Relaxed crystal structures

CaSc2O4 (Cmce), relaxed in HSE06:
{"group": "Cmce", "cell": {"a": 6.124, "b": 11.864, "c": 5.567}, "sites": [["Sc", "8f", 0, 0.1758, 0.5831], ["Ca", "4a", 0, 0, 0], ["O", "8e", 0.25, 0.4041, 0.25], ["O", "8f", 0, 0.1746, 0.228]]}

CaLa2O4 (Cmce), relaxed in HSE06:
{"group": "Cmce", "cell": {"a": 6.085, "b": 12.509, "c": 6.107}, "sites": [["La", "8f", 0, 0.1492, 0.5134], ["Ca", "4a", 0, 0, 0], ["O", "8e", 0.25, 0.4435, 0.25], ["O", "8f", 0, 0.183, 0.1321]]}

MgSc2O4 (Cmce), relaxed in HSE06:
{"group": "Cmce", "cell": {"a": 5.518, "b": 11.063, "c": 5.281}, "sites": [["Sc", "8f", 0, 0.1543, 0.5326], ["Mg", "4a", 0, 0, 0], ["O", "8e", 0.25, 0.4372, 0.25], ["O", "8f", 0, 0.1801, 0.1536]]}

SrLa2O4 (Cmce), relaxed in HSE06:
{"group": "Cmce", "cell": {"a": 6.468, "b": 13.035, "c": 6.28}, "sites": [["La", "8f", 0, 0.1622, 0.5382], ["Sr", "4a", 0, 0, 0], ["O", "8e", 0.25, 0.4203, 0.25], ["O", "8f", 0, 0.1803, 0.1671]]}

CaY2O4 (Cmce), relaxed in HSE06:
{"group": "Cmce", "cell": {"a": 6.112, "b": 12.288, "c": 5.819}, "sites": [["Y", "8f", 0, 0.1618, 0.5438], ["Ca", "4a", 0, 0, 0], ["O", "8e", 0.25, 0.4222, 0.25], ["O", "8f", 0, 0.1786, 0.1715]]}
